Computed properties of MgPbP2O8 (C2/m)

This crystal was modelled from MgSnP2O8 (C2/m; itself a constructed crystal) by replacing Sn by Pb.

r2SCAN: meta-GGA DFT (our DFT code), gave the structure
HSE06: hybrid DFT (VASP), at the r2SCAN geometry

Computing times, on virtual CPUs of a shared AMD EPYC server
Method | k-points | One run
r2SCAN (our DFT code) | 6×6×4 | 46 s on 1 CPU
r2SCAN+rVV10 (our DFT code) | 6×6×4 | 24 s on 1 CPU
MGGAC (VASP) | 6×6×4 | not given
B3PW91 (VASP) | 3×3×2 | not given
HSE06 (VASP) | 3×3×2 | not given
HSE06+BSE (VASP) | 6×6×4 | not given
One run is the wall time to compute the 12-atom cell from scratch, at fixed geometry with those k-points, plus any analysis of its bands, orbitals and charges, which differs between methods. The time of a method with +BSE in its name includes its semilocal bands and screening, but not the run whose gap it borrows.

Spin-orbit coupling is left out of the properties listed below, though the crystal holds Pb. The formation energy's elemental references include orthorhombic P. For the thermal conductivity, force constants were fitted to randomly displaced supercells, with k-meshes of their own, for the phonons' Boltzmann equation with three-phonon, four-phonon and isotope scattering. The crystal is perfect, ordered and at its 0 K volume, and conduction and scattering by electrons are left out. With r2SCAN or PBEsol, half of about 90 measured crystals came within a fifth and nine in ten within a factor of 2, not counting the softest and most anharmonic, for which no value is given. Heat that tunnels between modes is added, by Wigner's formula. A learned potential lacks long-range dipole forces, and is typically 10 to 25% from DFT.

The crystal is monoclinic (C2/m). Its primitive cell in POSCAR format:
MgPbP2O8
1.0
4.0085 -2.6648 0.037
4.0085 2.6648 0.037
-0.1232 0 6.6896
O Mg P Pb
8 1 2 1
Direct
0.238 0.238 0.0701
0.762 0.762 0.9299
0.2619 0.2619 0.4533
0.7381 0.7381 0.5467
0.7742 0.2966 0.7535
0.2258 0.7034 0.2465
0.7034 0.2258 0.2465
0.2966 0.7742 0.7535
0 0 0
0.3499 0.3499 0.248
0.6501 0.6501 0.752
0 0 0.5

Property | Method and value
Band gap (eV) | r2SCAN gives 1.68, HSE06 gives 2.76
Formation energy (eV/atom) | r2SCAN gives −2.202
Volume per atom (Å³) | r2SCAN gives 11.91
Mean lattice thermal conductivity at 300 K (W/(m K)) | r2SCAN gives 6.25

In r2SCAN the gap is indirect; the valence edge is mainly O p; the conduction edge is mainly O p and Pb s. Excitons were added by the Bethe-Salpeter equation (HSE06+BSE, in VASP), on r2SCAN bands moved rigidly to the gap of HSE06. In tests, such excitons' binding energies lay 10 to 90% above those of published calculations. The ions are held still. In a polar crystal their screening weakens the real binding, at times severalfold if it is well under 1 eV. In HSE06+BSE, the lowest direct exciton's binding energy is 0.75 eV. The binding energy counts from the smallest direct gap, and that exciton is dark or weak.

At 0 K, r2SCAN finds no imaginary vibration at the zone centre.